Relaxed structures from a DFT study of Fe(CO)5 adsorbed on hydroxylated α-Al2O3(0001), with 15.3 bridging OH per nm²

They can include metastable forms and reference structures, such as a clean host or a free molecule. Learned potentials proposed many of the starting structures, and made any amorphous part.

The free adsorbate (5 C, 1 Fe and 5 O atoms), relaxed in r2SCAN+rVV10:
11
pbc="F F F"
Fe 0 0.001 0
C -1.262 -1.199 -0.42
O -2.063 -1.967 -0.684
C 0.8 -0.289 -1.571
O 1.309 -0.475 -2.578
C 1.265 1.194 0.431
O 2.07 1.952 0.709
C -1.246 1.274 0.132
O -2.042 2.091 0.215
C 0.443 -0.976 1.427
O 0.726 -1.604 2.341

A slab (49 Al, 5 C, 1 Fe, 21 H and 89 O atoms), relaxed in r2SCAN+rVV10 with the first 35 atoms held:
165
Lattice="12.5758 0 0 -6.2879 10.891 0 0 0 28" pbc="T T F"
Al 0.001 0 5
Al 8.085 1.556 5
Al 3.594 3.112 5
Al -0.897 4.668 5
Al 7.187 6.224 5
Al 2.696 7.78 5
Al -1.796 9.335 5
O 11.002 0.59 5.137
O 1.299 1.069 5.137
O 3.871 1.453 5.137
O 6.511 2.146 5.137
O 9.383 2.625 5.137
O -0.621 3.009 5.137
O 2.019 3.702 5.137
O 4.892 4.181 5.137
O 7.464 4.565 5.137
O -2.472 5.258 5.137
O 0.401 5.737 5.137
O 2.972 6.121 5.137
O 5.612 6.814 5.137
O -4.091 7.293 5.137
O -1.519 7.677 5.137
O 1.121 8.369 5.137
O 3.994 8.848 5.137
O 6.565 9.233 5.137
O -3.37 9.925 5.137
O -0.498 10.404 5.137
O 2.074 10.789 5.137
Al 5.391 1.038 6.002
Al 0.899 2.594 6.002
Al 8.984 4.149 6.002
Al 4.492 5.705 6.002
Al 0.001 7.261 6.002
Al -4.49 8.817 6.002
Al 3.594 10.373 6.002
Al 2.694 0.521 6.281
Al 10.781 2.075 6.281
Al 6.289 3.631 6.281
Al 1.797 5.187 6.282
Al -2.695 6.742 6.28
Al 5.39 8.299 6.282
Al 0.9 9.854 6.281
O 4.274 0.066 7.279
O 6.79 0.558 7.276
O 9.6 0.931 7.279
O -0.217 1.623 7.279
O 2.297 2.117 7.277
O 5.108 2.489 7.278
O 7.87 3.175 7.282
O 10.381 3.672 7.278
O 0.614 4.048 7.278
O 3.378 4.734 7.28
O 5.89 5.226 7.277
O 8.698 5.601 7.28
O -1.118 6.292 7.283
O 1.397 6.783 7.279
O 4.208 7.156 7.28
O 6.97 7.843 7.281
O -3.094 8.338 7.281
O -0.286 8.711 7.28
O 2.479 9.399 7.281
O 4.995 9.892 7.28
O -4.776 10.267 7.28
Al 7.184 6.221 8.148
Al -1.798 9.338 8.145
Al 0.001 0.003 8.157
Al 8.09 1.55 8.15
Al 3.593 3.111 8.154
Al -0.897 4.667 8.152
Al 2.696 7.777 8.152
Al 5.389 1.042 8.607
Al 0.896 2.599 8.614
Al 8.981 4.144 8.611
Al 4.484 5.703 8.612
Al -0.006 7.264 8.613
Al -4.495 8.819 8.608
Al 3.599 10.37 8.615
O 8.367 0.117 9.464
O 11.195 0.469 9.47
O 1.109 0.964 9.458
O 3.872 1.686 9.453
O 6.701 2.026 9.465
O 9.204 2.516 9.468
O -0.624 3.237 9.462
O 2.203 3.598 9.464
O 4.707 4.076 9.467
O 7.458 4.778 9.462
O -2.294 5.148 9.467
O 0.205 5.638 9.467
O 2.967 6.344 9.465
O 5.793 6.694 9.469
O 8.289 7.188 9.473
O -1.532 7.908 9.472
O 1.302 8.258 9.47
O 3.809 8.739 9.469
O 6.57 9.44 9.473
O -3.191 9.821 9.471
O -0.677 10.299 9.457
Al 2.696 0.554 10.385
Al 10.797 2.066 10.389
Al 6.287 3.608 10.387
Al 1.791 5.188 10.392
Al -2.706 6.745 10.374
Al 5.392 8.289 10.394
Al 0.905 9.851 10.388
Al 0.009 -0.001 10.736
Al 8.076 1.569 10.721
Al 3.575 3.142 10.732
Al -0.931 4.7 10.725
Al 7.145 6.2 10.716
Al 2.674 7.797 10.725
Al -1.805 9.38 10.704
O 4.089 0.013 11.598
O 6.947 0.439 11.609
H 4.831 0.639 11.622
O 9.617 1.094 11.57
O -0.407 1.534 11.623
O 2.422 2.031 11.57
H 0.357 2.138 11.634
O 5.116 2.638 11.557
O 7.669 3.087 11.627
O -2.039 3.555 11.618
H 8.425 3.696 11.644
O 0.61 4.233 11.562
O 3.167 4.66 11.636
O 6.028 5.078 11.607
O 8.705 5.779 11.555
O -1.35 6.238 11.621
O 1.541 6.674 11.607
O 4.214 7.318 11.571
O -3.003 8.292 11.618
O -0.29 8.881 11.572
O 2.274 9.319 11.629
O 5.164 9.763 11.607
H 3.025 9.936 11.649
O -4.733 10.547 11.634
H 3.916 5.28 11.659
H -0.594 6.85 11.651
O 6.74 7.699 11.658
H 7.576 8.176 11.694
H -4.303 9.7 11.795
H 7.341 0.151 12.436
H 2.64 1.654 12.428
H -1.624 3.273 12.438
H 6.397 4.802 12.449
H 1.915 6.389 12.444
H 9.778 1.362 12.474
H 5.284 2.872 12.469
H 0.77 4.445 12.48
H 8.905 5.939 12.476
H 4.381 7.578 12.477
H -2.621 8.012 12.456
H -0.141 9.149 12.479
H 5.519 9.527 12.467
O 0.65 3.321 14.444
O -2.228 9.65 14.396
O 6.383 10.215 14.409
O 4.671 2.784 14.642
C -2.881 10.554 14.648
C 0.98 0 14.661
C 1.325 2.43 14.692
C 3.769 2.105 14.833
Fe 2.363 1.043 15.121
C 2.294 0.961 16.905
O 2.247 0.918 18.045

A slab (49 Al, 5 C, 1 Fe, 21 H and 89 O atoms), relaxed in r2SCAN+rVV10 with the first 35 atoms held:
165
Lattice="12.5758 0 0 -6.2879 10.891 0 0 0 28" pbc="T T F"
Al 0.001 0 5
Al 8.085 1.556 5
Al 3.594 3.112 5
Al -0.897 4.668 5
Al 7.187 6.224 5
Al 2.696 7.78 5
Al -1.796 9.335 5
O 11.002 0.59 5.137
O 1.299 1.069 5.137
O 3.871 1.453 5.137
O 6.511 2.146 5.137
O 9.383 2.625 5.137
O -0.621 3.009 5.137
O 2.019 3.702 5.137
O 4.892 4.181 5.137
O 7.464 4.565 5.137
O -2.472 5.258 5.137
O 0.401 5.737 5.137
O 2.972 6.121 5.137
O 5.612 6.814 5.137
O -4.091 7.293 5.137
O -1.519 7.677 5.137
O 1.121 8.369 5.137
O 3.994 8.848 5.137
O 6.565 9.233 5.137
O -3.37 9.925 5.137
O -0.498 10.404 5.137
O 2.074 10.789 5.137
Al 5.391 1.038 6.002
Al 0.899 2.594 6.002
Al 8.984 4.149 6.002
Al 4.492 5.705 6.002
Al 0.001 7.261 6.002
Al -4.49 8.817 6.002
Al 3.594 10.373 6.002
Al 2.696 0.519 6.28
Al 10.78 2.075 6.281
Al 6.289 3.631 6.281
Al 1.797 5.187 6.281
Al -2.694 6.742 6.281
Al 5.39 8.298 6.281
Al 0.899 9.854 6.281
O 4.276 0.065 7.281
O 6.789 0.559 7.279
O 9.598 0.933 7.279
O -0.217 1.622 7.279
O 2.297 2.116 7.277
O 5.107 2.489 7.278
O 7.869 3.177 7.281
O 10.382 3.671 7.278
O 0.615 4.045 7.279
O 3.377 4.733 7.281
O 5.89 5.227 7.279
O 8.699 5.6 7.279
O -1.115 6.289 7.28
O 1.399 6.783 7.279
O 4.208 7.156 7.28
O 6.97 7.845 7.281
O -3.093 8.338 7.278
O -0.283 8.712 7.279
O 2.479 9.4 7.281
O 4.992 9.894 7.279
O -4.775 10.268 7.279
Al 0.001 0 8.149
Al -1.795 9.333 8.15
Al 8.086 1.554 8.152
Al 3.595 3.111 8.15
Al -0.898 4.667 8.151
Al 7.187 6.222 8.152
Al 2.696 7.778 8.152
Al 5.389 1.038 8.61
Al 0.895 2.596 8.61
Al 8.98 4.15 8.612
Al 4.489 5.707 8.613
Al -0.002 7.261 8.612
Al -4.495 8.816 8.611
Al 3.591 10.373 8.613
O 8.36 0.12 9.465
O 11.185 0.478 9.468
O 1.11 0.966 9.461
O 3.869 1.676 9.46
O 6.695 2.033 9.468
O 9.197 2.521 9.467
O -0.624 3.231 9.463
O 2.204 3.589 9.468
O 4.705 4.076 9.466
O 7.461 4.788 9.464
O -2.289 5.145 9.467
O 0.213 5.631 9.465
O 2.97 6.343 9.466
O 5.796 6.702 9.47
O 8.298 7.187 9.466
O -1.522 7.9 9.461
O 1.304 8.257 9.469
O 3.807 8.743 9.467
O 6.565 9.456 9.466
O -3.188 9.813 9.467
O -0.685 10.3 9.467
Al 2.694 0.518 10.373
Al 10.78 2.072 10.388
Al 6.289 3.629 10.388
Al 1.797 5.185 10.388
Al -2.694 6.741 10.386
Al 5.391 8.297 10.39
Al 0.899 9.852 10.389
Al 12.555 0.017 10.719
Al 8.062 1.576 10.723
Al 3.573 3.133 10.722
Al -0.921 4.688 10.721
Al 7.165 6.244 10.725
Al 2.673 7.799 10.724
Al -1.82 9.355 10.721
O 6.938 0.443 11.613
H 4.829 0.604 11.632
O 9.603 1.101 11.572
O -0.419 1.537 11.633
O 2.447 1.998 11.606
H 0.328 2.161 11.639
O 5.114 2.654 11.565
O 7.662 3.097 11.629
O -2.039 3.553 11.614
O 0.622 4.21 11.56
O 3.169 4.651 11.633
O 6.038 5.111 11.61
O 8.706 5.765 11.567
O -1.322 6.209 11.627
O 1.546 6.667 11.61
O 4.214 7.323 11.571
O 6.764 7.765 11.632
O -2.945 8.222 11.605
O -0.279 8.879 11.567
O 2.272 9.321 11.63
O 5.138 9.78 11.604
O -4.766 10.443 11.574
O -2.216 10.883 11.626
H 8.413 3.714 11.651
H 3.923 5.265 11.656
H -0.568 6.823 11.65
H 7.516 8.381 11.656
H 3.026 9.934 11.651
H 7.34 0.152 12.435
H 2.855 1.67 12.412
H -1.635 3.276 12.44
H 6.426 4.825 12.44
H 1.934 6.38 12.439
H -2.547 7.941 12.433
H 5.511 9.503 12.444
H 9.762 1.378 12.474
H 5.284 2.9 12.473
H 0.78 4.444 12.473
H 8.88 6.019 12.473
H 4.385 7.58 12.477
H -0.118 9.12 12.479
H -4.609 10.787 12.456
O 0.553 2.916 14.352
O -2.325 9.296 14.389
C 1.206 2.022 14.633
C -3.008 10.174 14.647
O 4.553 2.381 14.718
O 6.208 9.799 14.663
C 3.648 1.707 14.897
C -5.468 10.475 14.861
Fe 2.23 0.646 15.158
C 2.212 0.636 16.945
O 2.201 0.631 18.087

A slab (49 Al, 5 C, 1 Fe, 21 H and 89 O atoms), relaxed in r2SCAN+rVV10 with the first 35 atoms held:
165
Lattice="12.5758 0 0 -6.2879 10.891 0 0 0 28" pbc="T T F"
Al 0.001 0 5
Al 8.085 1.556 5
Al 3.594 3.112 5
Al -0.897 4.668 5
Al 7.187 6.224 5
Al 2.696 7.78 5
Al -1.796 9.335 5
O 11.002 0.59 5.137
O 1.299 1.069 5.137
O 3.871 1.453 5.137
O 6.511 2.146 5.137
O 9.383 2.625 5.137
O -0.621 3.009 5.137
O 2.019 3.702 5.137
O 4.892 4.181 5.137
O 7.464 4.565 5.137
O -2.472 5.258 5.137
O 0.401 5.737 5.137
O 2.972 6.121 5.137
O 5.612 6.814 5.137
O -4.091 7.293 5.137
O -1.519 7.677 5.137
O 1.121 8.369 5.137
O 3.994 8.848 5.137
O 6.565 9.233 5.137
O -3.37 9.925 5.137
O -0.498 10.404 5.137
O 2.074 10.789 5.137
Al 5.391 1.038 6.002
Al 0.899 2.594 6.002
Al 8.984 4.149 6.002
Al 4.492 5.705 6.002
Al 0.001 7.261 6.002
Al -4.49 8.817 6.002
Al 3.594 10.373 6.002
Al 2.696 0.519 6.281
Al 10.78 2.075 6.281
Al 6.289 3.631 6.281
Al 1.797 5.187 6.281
Al -2.694 6.742 6.281
Al 5.39 8.299 6.28
Al 0.899 9.854 6.28
O 4.276 0.065 7.281
O 6.789 0.559 7.278
O 9.598 0.933 7.279
O -0.216 1.622 7.281
O 2.297 2.115 7.279
O 5.106 2.489 7.279
O 7.868 3.177 7.28
O 10.382 3.671 7.278
O 0.615 4.045 7.279
O 3.377 4.733 7.281
O 5.89 5.227 7.278
O 8.7 5.601 7.279
O -1.114 6.289 7.281
O 1.399 6.782 7.279
O 4.208 7.156 7.279
O 6.97 7.844 7.28
O -3.092 8.338 7.279
O -0.283 8.712 7.279
O 2.478 9.401 7.279
O 4.992 9.895 7.277
O -4.774 10.268 7.278
Al 7.188 6.221 8.15
Al 2.696 7.779 8.149
Al 0.002 -0.001 8.15
Al 8.085 1.555 8.151
Al 3.594 3.11 8.152
Al -0.897 4.666 8.152
Al -1.794 9.334 8.152
Al 5.387 1.038 8.612
Al 0.896 2.595 8.613
Al 8.981 4.15 8.612
Al 4.488 5.704 8.611
Al -0.002 7.261 8.613
Al -4.492 8.818 8.61
Al 3.59 10.376 8.61
O 8.359 0.119 9.463
O 11.187 0.478 9.468
O 1.112 0.965 9.466
O 3.868 1.677 9.464
O 6.694 2.033 9.467
O 9.196 2.52 9.465
O -0.623 3.232 9.466
O 2.203 3.59 9.47
O 4.705 4.076 9.466
O 7.461 4.789 9.461
O -2.288 5.145 9.469
O 0.214 5.631 9.467
O 2.972 6.344 9.466
O 5.795 6.701 9.467
O 8.298 7.188 9.467
O -1.521 7.9 9.465
O 1.305 8.258 9.468
O 3.805 8.745 9.461
O 6.564 9.456 9.46
O -3.186 9.813 9.468
O -0.684 10.3 9.467
Al 2.696 0.518 10.388
Al 10.78 2.073 10.389
Al 6.289 3.629 10.386
Al 1.798 5.185 10.39
Al -2.694 6.74 10.389
Al 5.389 8.298 10.373
Al 0.899 9.851 10.388
Al 12.556 0.021 10.722
Al 8.062 1.576 10.721
Al 3.572 3.132 10.725
Al -0.92 4.687 10.725
Al 7.163 6.243 10.721
Al 2.674 7.796 10.72
Al -1.819 9.355 10.723
O 6.943 0.441 11.614
O 9.605 1.098 11.56
O -0.424 1.539 11.633
O 2.445 1.999 11.61
O 5.114 2.653 11.567
O 7.661 3.097 11.627
O -2.046 3.555 11.61
O 0.621 4.211 11.571
O 3.171 4.653 11.632
O 6.039 5.11 11.606
O 8.704 5.768 11.567
O -1.321 6.209 11.63
O 1.546 6.668 11.604
O 4.217 7.331 11.573
O 6.767 7.772 11.625
O -2.943 8.223 11.613
H 7.524 8.383 11.631
O -0.278 8.88 11.572
O 2.276 9.317 11.633
O 5.142 9.777 11.606
H 3.023 9.94 11.639
O -4.767 10.433 11.564
O -2.219 10.877 11.629
H 4.82 0.603 11.651
H 0.33 2.153 11.656
H 8.415 3.711 11.65
H 3.923 5.269 11.657
H -0.567 6.822 11.651
H 7.347 0.164 12.441
H 2.832 1.713 12.44
H -1.659 3.268 12.439
H 6.439 4.828 12.432
H 1.919 6.391 12.444
H -2.542 7.931 12.435
H 5.55 9.449 12.412
H 9.763 1.331 12.473
H 5.287 2.909 12.473
H 0.792 4.469 12.477
H 8.866 6.008 12.478
H 4.376 7.674 12.455
H -0.12 9.157 12.474
H -4.596 10.68 12.473
O 6.695 6.194 14.389
O 3.265 10.693 14.36
C 6.007 7.068 14.647
C 3.92 9.799 14.639
O 2.65 6.675 14.658
O -5.312 10.17 14.703
C 3.545 7.357 14.858
C 6.362 9.492 14.886
Fe 4.951 8.426 15.156
C 4.94 8.418 16.944
O 4.934 8.415 18.085

A slab (49 Al, 5 C, 1 Fe, 21 H and 89 O atoms), relaxed in r2SCAN+rVV10 with the first 35 atoms held:
165
Lattice="12.5758 0 0 -6.2879 10.891 0 0 0 28" pbc="T T F"
Al 0.001 0 5
Al 8.085 1.556 5
Al 3.594 3.112 5
Al -0.897 4.668 5
Al 7.187 6.224 5
Al 2.696 7.78 5
Al -1.796 9.335 5
O 11.002 0.59 5.137
O 1.299 1.069 5.137
O 3.871 1.453 5.137
O 6.511 2.146 5.137
O 9.383 2.625 5.137
O -0.621 3.009 5.137
O 2.019 3.702 5.137
O 4.892 4.181 5.137
O 7.464 4.565 5.137
O -2.472 5.258 5.137
O 0.401 5.737 5.137
O 2.972 6.121 5.137
O 5.612 6.814 5.137
O -4.091 7.293 5.137
O -1.519 7.677 5.137
O 1.121 8.369 5.137
O 3.994 8.848 5.137
O 6.565 9.233 5.137
O -3.37 9.925 5.137
O -0.498 10.404 5.137
O 2.074 10.789 5.137
Al 5.391 1.038 6.002
Al 0.899 2.594 6.002
Al 8.984 4.149 6.002
Al 4.492 5.705 6.002
Al 0.001 7.261 6.002
Al -4.49 8.817 6.002
Al 3.594 10.373 6.002
Al 2.696 0.519 6.281
Al 10.78 2.075 6.281
Al 6.289 3.631 6.281
Al 1.797 5.187 6.281
Al -2.694 6.742 6.281
Al 5.39 8.299 6.281
Al 0.899 9.854 6.28
O 4.275 0.066 7.28
O 6.789 0.559 7.278
O 9.598 0.933 7.279
O -0.216 1.621 7.28
O 2.297 2.115 7.278
O 5.106 2.489 7.279
O 7.869 3.177 7.28
O 10.382 3.671 7.279
O 0.615 4.045 7.279
O 3.377 4.733 7.281
O 5.89 5.227 7.278
O 8.7 5.601 7.279
O -1.114 6.289 7.28
O 1.399 6.782 7.278
O 4.208 7.156 7.279
O 6.97 7.845 7.28
O -3.092 8.338 7.278
O -0.283 8.712 7.278
O 2.479 9.4 7.28
O 4.992 9.895 7.278
O -4.774 10.268 7.279
Al -1.795 9.334 8.148
Al 0.002 -0.001 8.151
Al 8.086 1.555 8.151
Al 3.594 3.11 8.152
Al -0.897 4.666 8.152
Al 7.187 6.222 8.15
Al 2.696 7.778 8.151
Al 5.387 1.039 8.611
Al 0.896 2.594 8.612
Al 8.98 4.15 8.612
Al 4.489 5.705 8.612
Al -0.002 7.261 8.611
Al -4.494 8.818 8.611
Al 3.591 10.373 8.611
O 8.36 0.121 9.463
O 11.185 0.478 9.468
O 1.112 0.964 9.465
O 3.868 1.676 9.466
O 6.694 2.034 9.468
O 9.197 2.52 9.467
O -0.623 3.232 9.465
O 2.202 3.589 9.47
O 4.705 4.076 9.467
O 7.46 4.788 9.461
O -2.288 5.145 9.469
O 0.213 5.632 9.467
O 2.97 6.344 9.463
O 5.796 6.702 9.468
O 8.298 7.189 9.466
O -1.521 7.899 9.463
O 1.305 8.258 9.466
O 3.807 8.744 9.467
O 6.562 9.455 9.462
O -3.186 9.813 9.468
O -0.684 10.3 9.463
Al 2.695 0.517 10.389
Al 10.78 2.073 10.387
Al 6.289 3.629 10.387
Al 1.798 5.185 10.389
Al -2.696 6.741 10.386
Al 5.391 8.297 10.387
Al 0.901 9.853 10.383
Al 12.554 0.02 10.722
Al 8.062 1.575 10.723
Al 3.571 3.131 10.725
Al -0.92 4.686 10.723
Al 7.163 6.243 10.721
Al 2.674 7.799 10.721
Al -1.819 9.355 10.716
O 6.937 0.441 11.608
H 4.826 0.602 11.643
O 9.603 1.099 11.568
O -0.423 1.541 11.628
O 2.445 1.997 11.609
O 5.113 2.655 11.569
O 7.661 3.096 11.628
O -2.044 3.554 11.615
H 8.414 3.711 11.65
O 0.619 4.215 11.574
O 3.17 4.653 11.629
O 6.041 5.111 11.611
O 8.706 5.764 11.558
O -1.32 6.21 11.633
O 1.547 6.669 11.603
H -0.562 6.82 11.637
O 4.215 7.322 11.567
O 6.766 7.764 11.631
O -2.935 8.221 11.617
H 7.517 8.382 11.648
O -0.276 8.875 11.561
O 2.27 9.318 11.63
O 5.142 9.778 11.61
O -4.768 10.434 11.563
O -2.212 10.874 11.632
H 0.331 2.155 11.651
H 3.921 5.269 11.651
H 3.021 9.935 11.655
H 7.324 0.168 12.443
H 2.823 1.714 12.445
H -1.637 3.261 12.434
H 6.439 4.828 12.438
H 1.922 6.385 12.439
H -2.491 7.931 12.42
H 5.54 9.495 12.437
H 9.767 1.357 12.474
H 5.281 2.917 12.474
H 0.779 4.49 12.477
H 8.855 6.003 12.472
H 4.382 7.579 12.473
H -0.119 9.172 12.456
H -4.605 10.683 12.472
O 0.302 6.283 14.368
O -3.684 10.253 14.427
O 8.864 6.221 14.746
C -0.474 7.066 14.668
C -2.891 9.478 14.704
O 0.355 10.337 14.78
C -2.92 7.02 14.95
C -0.435 9.534 14.973
Fe -1.676 8.272 15.232
C -1.67 8.247 17.019
O -1.669 8.231 18.161
